Relaxed surfaces of PdTi11O24 (P2)

Miller indices refer to the conventional cell with roughly a = 4.5 Å, b = 5.5 Å, c = 14.8 Å, beta = 90.1°. A slab's termination, or an adsorbate's site, needn't be the most stable one. Unless it was free, the lattice is the bulk crystal's, which may come from another functional.

A (113) slab (72 O, 3 Pd and 33 Ti atoms), relaxed in r2SCAN+U with the first 42 atoms held:
108
Lattice="7.1409 0 0 1.5487 18.1727 0 0 0 22.8483" pbc="T T F"
O 0.535 4.623 8.536
O 3.401 10.673 8.51
O 6.335 16.762 8.539
O 5.108 3.349 8.953
O 0.854 9.392 8.965
O 3.768 15.487 8.956
O 3.789 1.067 9.294
O 6.676 7.102 9.29
O 2.457 13.194 9.286
O 4.104 5.982 9.507
O 6.993 12.066 9.526
O 2.771 18.112 9.504
Ti 4.364 13.744 9.937
Ti 2.112 1.618 9.951
Ti 5.686 1.616 9.954
Ti 5.002 7.634 9.953
Ti 1.426 7.656 9.977
Ti 7.929 13.765 9.961
O 2.541 3.517 10.089
O 5.443 9.57 10.057
O 8.341 15.65 10.082
O 3.119 8.433 10.239
O 0.218 2.42 10.259
O 6.023 14.555 10.271
Ti 0.632 4.327 10.395
Ti 4.216 4.312 10.394
Ti 2.882 16.463 10.398
Ti 6.443 16.459 10.381
Pd 3.667 10.331 10.475
Ti 7.201 10.348 10.45
O 1.548 5.993 10.838
O 7.341 18.134 10.842
O 4.454 12.114 10.872
O 6.108 4.872 11.047
O 1.851 10.985 11.043
O 4.769 17.009 11.052
O 4.788 2.589 11.39
O 7.654 8.639 11.364
O 3.447 14.728 11.393
O 2.221 1.315 11.807
O 5.107 7.358 11.819
O 8.022 13.453 11.81
O 0.89 5.409 6.167
O 3.788 11.47 6.201
O 6.689 17.535 6.177
O 2.445 9.221 6.433
O 6.681 3.195 6.45
O 5.347 15.311 6.462
O 4.176 2.043 6.573
O 7.069 8.073 6.568
O 2.83 14.163 6.593
O 1.158 11.627 7.043
Ti 5.006 3.591 7.111
Ti 1.181 3.797 7.059
O 3.151 4.5 7.129
O 5.385 5.603 7.088
Ti 7.945 9.611 7.114
Ti 4.104 9.841 7.108
Ti 3.653 15.708 7.119
Ti 6.974 15.895 7.073
O 1.813 16.628 7.137
O 4.046 17.736 7.086
O 6.054 10.439 7.161
Ti 4.263 0.403 7.348
Ti 7.142 6.453 7.349
Ti 2.939 12.521 7.39
Ti 0.755 0.232 7.704
Ti 3.626 6.281 7.703
Pd 6.559 12.318 7.656
O 1.523 1.959 7.907
O 4.415 7.985 7.906
O 7.35 14.139 8.002
O 6.137 0.871 8.244
O 1.877 6.908 8.249
O 4.756 13.003 8.255
O 3.757 5.066 12.116
O 6.668 11.153 12.104
O 2.43 17.205 12.118
O 4.094 10.033 12.43
O 1.228 3.986 12.454
O 7.037 16.124 12.46
Ti 2.007 5.655 12.62
Ti 4.935 11.822 12.639
Ti 7.815 17.823 12.631
Ti 5.594 5.531 12.987
Ti 1.421 11.625 12.975
Ti 4.326 17.632 12.981
O 6.746 1.438 13.233
Ti 4.884 2.338 13.229
O 7.368 6.344 13.219
O 2.499 7.495 13.164
O 5.412 13.555 13.182
Ti 3.535 14.472 13.215
O 4.508 0.335 13.257
Ti 1.574 2.092 13.302
Ti 4.478 8.215 13.279
Pd 7.818 8.317 13.309
O 3.183 12.459 13.289
Ti 7.388 14.274 13.289
O 5.711 3.905 13.763
O 1.433 10.029 13.774
O 4.408 16.01 13.764
O 3.215 2.739 13.894
O 6.033 8.912 13.91
O 1.886 14.895 13.891
O 1.884 0.505 14.181
O 4.713 6.583 14.175
O 7.672 12.685 14.178

A (113) slab (72 O, 3 Pd and 33 Ti atoms), relaxed in r2SCAN+U with the first 36 atoms held:
108
Lattice="7.1409 0 0 1.5487 18.1727 0 0 0 22.8483" pbc="T T F"
O 0.89 5.409 6.168
O 3.788 11.47 6.201
O 6.689 17.535 6.177
O 2.445 9.221 6.433
O 6.681 3.195 6.45
O 5.347 15.311 6.462
O 4.176 2.043 6.573
O 7.069 8.073 6.568
O 2.83 14.163 6.593
O 1.158 11.627 7.043
Ti 5.006 3.591 7.111
Ti 1.181 3.797 7.059
O 3.151 4.5 7.129
O 5.385 5.603 7.088
Ti 7.945 9.611 7.114
Ti 4.104 9.841 7.108
Ti 3.653 15.708 7.119
Ti 6.974 15.895 7.073
O 1.813 16.628 7.137
O 4.046 17.736 7.086
O 6.054 10.439 7.161
Ti 4.263 0.403 7.348
Ti 7.142 6.453 7.349
Ti 2.939 12.521 7.39
Ti 0.755 0.232 7.704
Ti 3.626 6.281 7.703
Pd 6.559 12.318 7.656
O 1.523 1.959 7.907
O 4.415 7.985 7.906
O 7.35 14.139 8.002
O 6.137 0.871 8.244
O 1.877 6.908 8.249
O 4.756 13.003 8.255
O 0.535 4.623 8.536
O 3.401 10.673 8.51
O 6.335 16.762 8.539
O 5.122 3.381 8.954
O 0.875 9.411 8.993
O 3.778 15.522 8.962
O 3.791 1.102 9.254
O 6.683 7.148 9.252
O 2.468 13.225 9.263
O 4.1 5.979 9.466
O 7.031 12.076 9.496
O 2.766 18.106 9.465
Ti 2.165 1.714 9.814
Ti 5.636 1.677 9.823
Ti 1.422 7.736 9.841
Ti 5.071 7.75 9.825
Ti 4.308 13.834 9.825
Ti 7.987 13.858 9.825
O 2.551 3.554 10.049
O 5.454 9.614 10.026
O 8.354 15.699 10.073
O 7.34 2.431 10.258
O 3.115 8.458 10.251
O 5.999 14.571 10.293
Ti 0.562 4.268 10.441
Ti 4.235 4.331 10.502
Pd 3.648 10.335 10.499
Ti 6.376 16.408 10.458
Ti 2.896 16.483 10.542
Ti 7.266 10.425 10.572
O 5.768 0.019 10.849
O 1.522 6.043 10.826
O 4.413 12.171 10.875
O 6.093 4.868 11.061
O 1.85 10.986 11.077
O 4.76 17.011 11.086
O 4.758 2.612 11.379
O 7.65 8.63 11.422
O 3.412 14.751 11.395
O 2.233 1.306 11.698
O 5.161 7.357 11.71
O 8.034 13.435 11.72
O 3.757 5.094 12.141
O 6.655 11.186 12.139
O 2.418 17.23 12.167
O 1.209 4.004 12.379
O 4.086 10.071 12.429
O 7.005 16.148 12.394
Ti 1.975 5.752 12.553
Ti 4.888 11.895 12.613
Ti 7.77 17.917 12.59
Ti 5.61 5.565 13
Ti 1.421 11.673 13.021
Ti 4.321 17.691 13.026
Ti 1.566 2.142 13.146
O 2.534 7.521 13.141
O 5.415 13.613 13.133
O 6.758 1.488 13.154
Ti 4.866 2.39 13.219
Ti 4.524 8.231 13.158
Ti 7.369 14.295 13.157
Ti 3.515 14.527 13.231
O 4.516 0.376 13.301
O 7.389 6.365 13.251
Pd 7.846 8.339 13.333
O 3.183 12.509 13.331
O 3.192 2.785 13.809
O 5.709 3.933 13.777
O 6.049 8.934 13.85
O 1.429 10.067 13.794
O 1.854 14.934 13.824
O 4.385 16.056 13.797
O 1.878 0.586 14.145
O 4.749 6.634 14.138
O 7.658 12.75 14.154

A (113) slab with H2O added as an adsorbate (2 H, 73 O, 3 Pd and 33 Ti atoms), relaxed in r2SCAN+U with the first 36 atoms held:
111
Lattice="7.1409 0 0 1.5487 18.1727 0 0 0 22.8483" pbc="T T F"
O 0.89 5.409 6.168
O 3.788 11.47 6.201
O 6.689 17.535 6.177
O 2.445 9.221 6.433
O 6.681 3.195 6.45
O 5.347 15.311 6.462
O 4.176 2.043 6.573
O 7.069 8.073 6.568
O 2.83 14.163 6.593
O 1.158 11.627 7.043
Ti 5.006 3.591 7.111
Ti 1.181 3.797 7.059
O 3.151 4.5 7.129
O 5.385 5.603 7.088
Ti 7.945 9.611 7.114
Ti 4.104 9.841 7.108
Ti 3.653 15.708 7.119
Ti 6.974 15.895 7.073
O 1.813 16.628 7.137
O 4.046 17.736 7.086
O 6.054 10.439 7.161
Ti 4.263 0.403 7.348
Ti 7.142 6.453 7.349
Ti 2.939 12.521 7.39
Ti 0.755 0.232 7.704
Ti 3.626 6.281 7.703
Pd 6.559 12.318 7.656
O 1.523 1.959 7.907
O 4.415 7.985 7.906
O 7.35 14.139 8.002
O 6.137 0.871 8.244
O 1.877 6.908 8.249
O 4.756 13.003 8.255
O 0.535 4.623 8.536
O 3.401 10.673 8.51
O 6.335 16.762 8.539
O 5.123 3.388 8.957
O 0.882 9.4 8.99
O 3.772 15.51 8.957
O 3.791 1.108 9.254
O 6.679 7.143 9.25
O 2.47 13.213 9.273
O 4.101 5.976 9.461
O 7.026 12.083 9.495
O 2.77 18.111 9.462
Ti 2.159 1.706 9.817
Ti 5.629 1.663 9.824
Ti 1.439 7.755 9.839
Ti 5.073 7.765 9.786
Ti 7.99 13.858 9.817
Ti 4.321 13.708 9.904
O 5.468 9.614 10.027
O 2.543 3.557 10.053
O 8.347 15.698 10.068
O 7.337 2.429 10.256
O 3.117 8.452 10.261
O 5.998 14.565 10.302
Ti 0.545 4.262 10.413
Ti 6.371 16.386 10.444
Ti 4.23 4.326 10.495
Pd 3.671 10.348 10.519
Ti 2.921 16.45 10.493
Ti 7.253 10.45 10.58
O 5.772 0.02 10.839
O 1.514 6.025 10.817
O 4.428 12.142 10.927
O 6.091 4.875 11.071
O 1.863 10.98 11.085
O 4.764 17.014 11.079
O 4.755 2.617 11.378
O 7.63 8.618 11.427
O 3.407 14.753 11.388
O 2.232 1.308 11.697
O 5.14 7.351 11.694
O 8.04 13.445 11.723
O 3.758 5.098 12.145
O 6.676 11.202 12.116
O 2.425 17.231 12.142
O 1.197 3.993 12.38
O 4.099 10.043 12.443
O 7.005 16.157 12.394
Ti 1.957 5.681 12.524
Ti 7.799 17.911 12.57
Ti 4.912 11.896 12.926
Ti 5.627 5.568 12.992
Ti 1.425 11.695 12.984
Ti 4.332 17.687 12.998
O 2.541 7.524 13.103
Ti 4.392 8.185 13.072
O 5.411 13.686 13.134
Ti 7.361 14.324 13.14
O 6.759 1.495 13.156
Ti 1.561 2.112 13.164
Ti 4.858 2.382 13.216
Ti 3.498 14.553 13.22
O 4.519 0.386 13.284
O 7.408 6.364 13.256
Pd 0.746 8.335 13.329
O 3.148 12.558 13.317
O 3.192 2.791 13.809
O 5.703 3.952 13.773
O 1.421 10.08 13.787
O 1.837 14.961 13.826
O 4.378 16.078 13.798
O 6.083 8.883 13.931
O 1.883 0.58 14.142
O 4.758 6.684 14.115
H 6.023 9.856 14.203
O 7.663 12.76 14.151
O 5.455 11.241 14.592
H 6.244 11.747 14.874

A (113) slab with H2O added as an adsorbate (2 H, 73 O, 3 Pd and 33 Ti atoms), relaxed in r2SCAN+U with the first 36 atoms held:
111
Lattice="7.1409 0 0 1.5487 18.1727 0 0 0 22.8483" pbc="T T F"
O 0.89 5.409 6.168
O 3.788 11.47 6.201
O 6.689 17.535 6.177
O 2.445 9.221 6.433
O 6.681 3.195 6.45
O 5.347 15.311 6.462
O 4.176 2.043 6.573
O 7.069 8.073 6.568
O 2.83 14.163 6.593
O 1.158 11.627 7.043
Ti 5.006 3.591 7.111
Ti 1.181 3.797 7.059
O 3.151 4.5 7.129
O 5.385 5.603 7.088
Ti 7.945 9.611 7.114
Ti 4.104 9.841 7.108
Ti 3.653 15.708 7.119
Ti 6.974 15.895 7.073
O 1.813 16.628 7.137
O 4.046 17.736 7.086
O 6.054 10.439 7.161
Ti 4.263 0.403 7.348
Ti 7.142 6.453 7.349
Ti 2.939 12.521 7.39
Ti 0.755 0.232 7.704
Ti 3.626 6.281 7.703
Pd 6.559 12.318 7.656
O 1.523 1.959 7.907
O 4.415 7.985 7.906
O 7.35 14.139 8.002
O 6.137 0.871 8.244
O 1.877 6.908 8.249
O 4.756 13.003 8.255
O 0.535 4.623 8.536
O 3.401 10.673 8.51
O 6.335 16.762 8.539
O 5.123 3.382 8.954
O 0.879 9.406 8.988
O 3.775 15.509 8.961
O 3.791 1.104 9.253
O 6.68 7.146 9.25
O 2.467 13.22 9.27
O 4.101 5.977 9.464
O 7.022 12.083 9.496
O 2.768 18.109 9.463
Ti 2.164 1.712 9.812
Ti 5.636 1.671 9.824
Ti 1.434 7.75 9.84
Ti 5.072 7.756 9.806
Ti 7.986 13.859 9.818
Ti 4.315 13.757 9.871
O 2.548 3.555 10.048
O 5.46 9.615 10.029
O 8.349 15.699 10.068
O 7.339 2.432 10.259
O 3.117 8.456 10.255
O 5.995 14.569 10.299
Ti 0.558 4.269 10.431
Ti 6.368 16.398 10.447
Ti 4.233 4.328 10.495
Pd 3.659 10.345 10.512
Ti 2.908 16.464 10.509
Ti 7.252 10.437 10.572
O 5.769 0.018 10.843
O 1.519 6.04 10.824
O 4.418 12.155 10.915
O 6.092 4.869 11.064
O 1.855 10.991 11.077
O 4.761 17.015 11.081
O 4.755 2.612 11.377
O 7.641 8.63 11.423
O 3.408 14.756 11.395
O 2.234 1.308 11.697
O 5.156 7.351 11.703
O 8.037 13.456 11.725
O 3.756 5.091 12.138
O 6.668 11.22 12.103
O 2.419 17.228 12.152
O 1.206 4.005 12.379
O 4.083 10.061 12.437
O 7.001 16.149 12.396
Ti 1.973 5.732 12.542
Ti 7.788 17.916 12.578
Ti 4.875 11.909 12.789
Ti 5.613 5.554 12.997
Ti 1.416 11.681 12.98
Ti 4.321 17.701 13.009
O 6.758 1.489 13.148
Ti 1.562 2.139 13.149
O 2.535 7.527 13.132
Ti 4.48 8.203 13.124
O 5.405 13.662 13.137
Ti 7.363 14.326 13.146
Ti 4.859 2.382 13.215
Ti 3.498 14.559 13.226
O 4.516 0.38 13.293
O 7.393 6.362 13.257
Pd 7.846 8.33 13.331
O 3.15 12.548 13.316
O 3.19 2.79 13.808
O 5.709 3.93 13.776
O 1.386 10.087 13.78
O 1.833 14.952 13.837
O 4.373 16.075 13.801
O 6.045 8.891 13.89
O 1.877 0.591 14.14
O 4.731 6.629 14.124
O 7.649 12.75 14.162
H 5.872 10.31 14.443
O 5.546 11.261 14.613
H 6.368 11.813 14.733

A (113) slab with H2O added as an adsorbate (2 H, 73 O, 3 Pd and 33 Ti atoms), relaxed in r2SCAN+U with the first 36 atoms held:
111
Lattice="7.1409 0 0 1.5487 18.1727 0 0 0 22.8483" pbc="T T F"
O 1.884 0.505 6.168
O 4.713 6.583 6.174
O 7.672 12.685 6.17
O 6.033 8.912 6.438
O 3.215 2.739 6.454
O 1.886 14.895 6.457
O 5.711 3.905 6.585
O 1.433 10.029 6.574
O 4.408 16.01 6.584
Ti 1.574 2.092 7.046
Pd 7.818 8.317 7.039
O 4.508 0.335 7.091
O 6.746 1.438 7.115
Ti 4.884 2.338 7.119
O 7.368 6.344 7.129
Ti 4.478 8.215 7.069
O 3.183 12.459 7.06
Ti 7.388 14.274 7.059
Ti 3.535 14.472 7.133
O 2.499 7.495 7.184
O 5.412 13.555 7.167
Ti 5.594 5.531 7.361
Ti 1.421 11.625 7.374
Ti 4.326 17.632 7.368
Ti 2.007 5.655 7.729
Ti 4.935 11.822 7.709
Ti 7.815 17.823 7.717
O 1.228 3.986 7.894
O 4.094 10.033 7.918
O 7.037 16.124 7.888
O 3.757 5.066 8.232
O 6.668 11.153 8.244
O 2.43 17.205 8.23
O 2.221 1.315 8.541
O 5.107 7.358 8.53
O 8.022 13.453 8.538
O 7.637 8.585 8.949
O 4.775 2.561 8.958
O 3.422 14.694 8.962
O 6.093 4.837 9.265
O 1.831 10.96 9.281
O 4.77 16.963 9.254
O 1.542 5.976 9.475
O 4.44 12.125 9.459
O 7.344 18.131 9.468
Ti 0.569 4.212 9.814
Pd 3.639 10.299 9.816
Ti 7.238 10.32 9.787
Ti 6.4 16.349 9.823
Ti 2.908 16.393 9.827
Ti 4.24 4.354 9.907
O 6.006 14.514 10.037
O 0.205 2.379 10.052
O 3.104 8.421 10.087
O 2.548 3.51 10.267
O 5.437 9.57 10.305
O 8.355 15.635 10.259
Ti 2.183 1.681 10.442
Ti 5.633 1.615 10.488
Ti 1.463 7.604 10.513
Ti 5.037 7.641 10.473
Ti 4.338 13.753 10.539
Ti 8.004 13.777 10.468
O 2.785 18.056 10.836
O 4.13 5.957 10.867
O 7.05 12.028 10.87
O 3.792 1.064 11.074
O 6.691 7.118 11.071
O 2.481 13.194 11.092
O 5.134 3.331 11.376
O 0.879 9.36 11.354
O 3.795 15.472 11.385
O 0.512 4.633 11.702
O 6.314 16.768 11.694
O 3.36 10.684 11.751
O 6.135 0.851 12.137
O 1.891 6.863 12.124
O 4.785 12.972 12.14
O 7.375 14.108 12.34
O 1.55 1.933 12.381
O 4.449 8.026 12.431
Ti 0.759 0.157 12.569
Pd 6.588 12.318 12.709
Ti 3.656 6.245 12.919
Ti 4.231 0.38 13.001
Ti 7.153 6.384 12.966
Ti 2.932 12.489 13.008
Ti 1.201 3.753 13.123
O 3.155 4.409 13.143
Ti 4.173 9.841 13.083
O 6.065 10.422 13.129
O 1.792 16.581 13.144
Ti 5.034 3.542 13.21
Ti 7.849 9.604 13.152
Ti 3.682 15.686 13.225
Ti 6.979 15.935 13.154
O 5.427 5.545 13.265
O 1.17 11.602 13.334
O 4.032 17.698 13.288
O 4.19 2.003 13.787
O 6.721 3.15 13.807
O 7.14 8.054 13.761
O 2.851 14.128 13.779
O 5.361 15.28 13.811
O 2.454 9.214 13.941
O 0.889 5.346 14.134
O 3.808 11.395 14.116
O 6.673 17.489 14.136
H 2.58 8.279 14.304
O 3.115 6.838 14.603
H 2.34 6.315 14.885

A (113) slab with H2O added as an adsorbate (2 H, 73 O, 3 Pd and 33 Ti atoms), relaxed in r2SCAN+U with the first 36 atoms held:
111
Lattice="7.1409 0 0 1.5487 18.1727 0 0 0 22.8483" pbc="T T F"
O 1.884 0.505 6.168
O 4.713 6.583 6.174
O 7.672 12.685 6.17
O 6.033 8.912 6.438
O 3.215 2.739 6.454
O 1.886 14.895 6.457
O 5.711 3.905 6.585
O 1.433 10.029 6.574
O 4.408 16.01 6.584
Ti 1.574 2.092 7.046
Pd 7.818 8.317 7.039
O 4.508 0.335 7.091
O 6.746 1.438 7.115
Ti 4.884 2.338 7.119
O 7.368 6.344 7.129
Ti 4.478 8.215 7.069
O 3.183 12.459 7.06
Ti 7.388 14.274 7.059
Ti 3.535 14.472 7.133
O 2.499 7.495 7.184
O 5.412 13.555 7.167
Ti 5.594 5.531 7.361
Ti 1.421 11.625 7.374
Ti 4.326 17.632 7.368
Ti 2.007 5.655 7.729
Ti 4.935 11.822 7.709
Ti 7.815 17.823 7.717
O 1.228 3.986 7.894
O 4.094 10.033 7.918
O 7.037 16.124 7.888
O 3.757 5.066 8.232
O 6.668 11.153 8.244
O 2.43 17.205 8.23
O 2.221 1.315 8.541
O 5.107 7.358 8.53
O 8.022 13.453 8.538
O 7.636 8.586 8.947
O 4.772 2.564 8.96
O 3.422 14.696 8.961
O 6.092 4.835 9.264
O 1.839 10.964 9.281
O 4.768 16.965 9.253
O 1.543 5.976 9.474
O 4.439 12.126 9.459
O 7.344 18.134 9.468
Ti 0.572 4.213 9.814
Pd 3.642 10.303 9.818
Ti 7.256 10.332 9.798
Ti 6.396 16.346 9.823
Ti 2.905 16.386 9.826
Ti 4.245 4.313 9.88
O 5.999 14.517 10.038
O 0.202 2.378 10.05
O 3.109 8.421 10.083
O 2.55 3.507 10.263
O 5.441 9.571 10.301
O 8.35 15.637 10.259
Ti 2.181 1.671 10.446
Ti 5.644 1.604 10.503
Ti 1.46 7.621 10.507
Ti 5.054 7.675 10.462
Ti 4.33 13.748 10.547
Ti 7.989 13.777 10.479
O 2.785 18.055 10.84
O 4.125 5.946 10.867
O 7.039 12.023 10.873
O 3.792 1.063 11.073
O 6.685 7.11 11.068
O 2.473 13.199 11.086
O 0.886 9.354 11.342
O 5.13 3.327 11.382
O 3.791 15.473 11.386
O 0.515 4.62 11.7
O 3.365 10.697 11.747
O 6.31 16.769 11.699
O 6.136 0.851 12.145
O 1.882 6.861 12.116
O 4.777 12.967 12.142
O 7.363 14.103 12.342
O 1.549 1.936 12.382
O 4.449 7.999 12.413
Ti 0.767 0.151 12.576
Pd 6.575 12.285 12.717
Ti 3.691 6.213 12.76
Ti 4.234 0.364 13.006
Ti 7.146 6.404 12.965
Ti 2.928 12.486 13.005
Ti 1.196 3.754 13.127
O 3.149 4.422 13.148
Ti 4.12 9.831 13.11
Ti 6.975 15.916 13.149
O 1.789 16.583 13.144
Ti 5.032 3.528 13.219
Ti 7.931 9.584 13.177
O 6.064 10.402 13.153
Ti 3.674 15.679 13.227
O 5.416 5.54 13.264
O 1.163 11.59 13.329
O 4.031 17.698 13.294
O 4.185 1.997 13.789
O 6.718 3.152 13.816
O 7.125 8.03 13.767
O 2.841 14.131 13.777
O 5.357 15.279 13.812
O 2.46 9.209 13.871
O 0.897 5.353 14.141
O 3.803 11.415 14.124
O 6.673 17.482 14.138
H 2.718 7.773 14.496
O 3.024 6.82 14.616
H 2.2 6.274 14.729

A (113) slab with H2O added as an adsorbate (2 H, 73 O, 3 Pd and 33 Ti atoms), relaxed in r2SCAN+U with the first 36 atoms held:
111
Lattice="7.1409 0 0 1.5487 18.1727 0 0 0 22.8483" pbc="T T F"
O 0.89 5.409 6.168
O 3.788 11.47 6.201
O 6.689 17.535 6.177
O 2.445 9.221 6.433
O 6.681 3.195 6.45
O 5.347 15.311 6.462
O 4.176 2.043 6.573
O 7.069 8.073 6.568
O 2.83 14.163 6.593
O 1.158 11.627 7.043
Ti 5.006 3.591 7.111
Ti 1.181 3.797 7.059
O 3.151 4.5 7.129
O 5.385 5.603 7.088
Ti 7.945 9.611 7.114
Ti 4.104 9.841 7.108
Ti 3.653 15.708 7.119
Ti 6.974 15.895 7.073
O 1.813 16.628 7.137
O 4.046 17.736 7.086
O 6.054 10.439 7.161
Ti 4.263 0.403 7.348
Ti 7.142 6.453 7.349
Ti 2.939 12.521 7.39
Ti 0.755 0.232 7.704
Ti 3.626 6.281 7.703
Pd 6.559 12.318 7.656
O 1.523 1.959 7.907
O 4.415 7.985 7.906
O 7.35 14.139 8.002
O 6.137 0.871 8.244
O 1.877 6.908 8.249
O 4.756 13.003 8.255
O 0.535 4.623 8.536
O 3.401 10.673 8.51
O 6.335 16.762 8.539
O 5.123 3.381 8.956
O 0.879 9.415 8.988
O 3.778 15.523 8.962
O 3.792 1.103 9.254
O 6.682 7.149 9.25
O 2.468 13.227 9.264
O 4.103 5.977 9.467
O 7.035 12.069 9.497
O 2.766 18.105 9.465
Ti 2.166 1.712 9.813
Ti 5.638 1.678 9.824
Ti 5.068 7.755 9.812
Ti 4.309 13.835 9.822
Ti 7.981 13.84 9.822
Ti 1.413 7.744 9.853
O 5.451 9.613 10.03
O 2.555 3.553 10.051
O 8.354 15.694 10.076
O 7.343 2.431 10.259
O 3.119 8.458 10.251
O 5.998 14.57 10.295
Ti 0.566 4.27 10.435
Ti 4.238 4.334 10.5
Pd 3.646 10.338 10.498
Ti 6.377 16.406 10.457
Ti 2.889 16.478 10.539
Ti 7.277 10.38 10.595
O 5.77 0.019 10.849
O 1.533 6.036 10.817
O 4.414 12.174 10.872
O 6.098 4.869 11.06
O 1.852 10.997 11.083
O 4.763 17.01 11.086
O 4.762 2.614 11.381
O 7.681 8.638 11.426
O 3.413 14.753 11.396
O 2.238 1.305 11.698
O 5.168 7.354 11.702
O 8.038 13.438 11.726
O 3.767 5.099 12.148
O 6.66 11.188 12.144
O 2.42 17.231 12.167
O 1.214 4.004 12.381
O 4.076 10.079 12.43
O 7.008 16.149 12.399
Ti 1.98 5.747 12.545
Ti 4.899 11.898 12.604
Ti 7.774 17.918 12.589
Ti 5.62 5.566 12.996
Ti 1.429 11.686 13.017
Ti 4.326 17.69 13.021
Ti 1.569 2.14 13.147
O 2.549 7.518 13.14
Ti 4.523 8.236 13.13
O 5.418 13.615 13.137
O 6.762 1.491 13.157
Ti 4.869 2.392 13.219
O 7.4 6.363 13.231
Ti 7.371 14.302 13.158
Ti 3.516 14.528 13.229
O 4.519 0.379 13.302
O 3.187 12.513 13.337
Pd 0.721 8.333 13.381
O 3.195 2.786 13.812
O 5.713 3.937 13.781
O 6.026 8.981 13.841
O 1.453 10.091 13.828
O 1.856 14.936 13.832
O 4.387 16.056 13.798
O 1.884 0.586 14.144
O 4.797 6.657 14.146
O 7.662 12.751 14.158
O 0.774 8.17 15.434
H 6.948 8.303 15.537
H 1.151 9.065 15.569

A (113) slab with H2O added as an adsorbate (2 H, 73 O, 3 Pd and 33 Ti atoms), relaxed in r2SCAN+U with the first 36 atoms held:
111
Lattice="7.1409 0 0 1.5487 18.1727 0 0 0 22.8483" pbc="T T F"
O 1.884 0.505 6.168
O 4.713 6.583 6.174
O 7.672 12.685 6.17
O 6.033 8.912 6.438
O 3.215 2.739 6.454
O 1.886 14.895 6.457
O 5.711 3.905 6.585
O 1.433 10.029 6.574
O 4.408 16.01 6.584
Ti 1.574 2.092 7.046
Pd 7.818 8.317 7.039
O 4.508 0.335 7.091
O 6.746 1.438 7.115
Ti 4.884 2.338 7.119
O 7.368 6.344 7.129
Ti 4.478 8.215 7.069
O 3.183 12.459 7.06
Ti 7.388 14.274 7.059
Ti 3.535 14.472 7.133
O 2.499 7.495 7.184
O 5.412 13.555 7.167
Ti 5.594 5.531 7.361
Ti 1.421 11.625 7.374
Ti 4.326 17.632 7.368
Ti 2.007 5.655 7.729
Ti 4.935 11.822 7.709
Ti 7.815 17.823 7.717
O 1.228 3.986 7.894
O 4.094 10.033 7.918
O 7.037 16.124 7.888
O 3.757 5.066 8.232
O 6.668 11.153 8.244
O 2.43 17.205 8.23
O 2.221 1.315 8.541
O 5.107 7.358 8.53
O 8.022 13.453 8.538
O 4.768 2.555 8.963
O 7.644 8.589 8.954
O 3.419 14.698 8.963
O 6.093 4.829 9.259
O 1.854 10.969 9.273
O 4.768 16.964 9.254
O 1.544 5.982 9.478
O 4.437 12.129 9.46
O 7.344 18.135 9.47
Ti 0.575 4.222 9.826
Ti 4.257 4.251 9.84
Pd 3.645 10.306 9.819
Ti 7.274 10.409 9.833
Ti 6.389 16.34 9.815
Ti 2.88 16.371 9.826
O 5.989 14.512 10.042
O 7.339 2.378 10.058
O 3.112 8.421 10.084
O 2.548 3.503 10.259
O 5.449 9.584 10.303
O 8.343 15.631 10.258
Ti 2.176 1.665 10.449
Ti 5.088 7.726 10.432
Ti 5.656 1.59 10.529
Ti 1.438 7.657 10.484
Ti 7.948 13.744 10.487
Ti 4.314 13.739 10.554
O 4.126 5.939 10.829
O 2.783 18.055 10.844
O 7.054 12.011 10.886
O 3.791 1.067 11.081
O 6.677 7.111 11.071
O 2.456 13.201 11.09
O 0.875 9.358 11.34
O 5.128 3.33 11.382
O 3.784 15.476 11.395
O 0.511 4.631 11.696
O 6.307 16.771 11.701
O 3.36 10.7 11.753
O 1.883 6.887 12.141
O 4.755 12.968 12.143
O 6.131 0.845 12.161
O 1.543 1.928 12.387
O 4.431 7.987 12.404
O 7.346 14.132 12.355
Ti 0.784 0.171 12.578
Ti 3.659 6.209 12.569
Pd 6.542 12.317 12.765
Ti 4.222 0.387 13.02
Ti 7.128 6.421 12.993
Ti 2.862 12.473 12.997
O 3.133 4.462 13.141
Ti 4.076 9.801 13.124
Ti 7.007 15.949 13.137
Ti 5.024 3.565 13.223
Ti 1.185 3.799 13.151
Ti 7.909 9.586 13.195
O 6.034 10.41 13.162
Ti 3.67 15.679 13.227
O 1.787 16.577 13.156
O 5.378 5.569 13.278
O 1.146 11.593 13.335
O 4.026 17.691 13.302
O 4.168 2.02 13.787
O 6.695 3.16 13.812
O 7.068 8.048 13.771
O 2.44 9.226 13.835
O 2.85 14.122 13.778
O 5.358 15.261 13.86
O 0.876 5.353 14.131
O 3.787 11.441 14.148
O 6.657 17.488 14.144
H 5.63 13.769 14.475
O 5.937 12.818 14.634
H 5.091 12.269 14.67
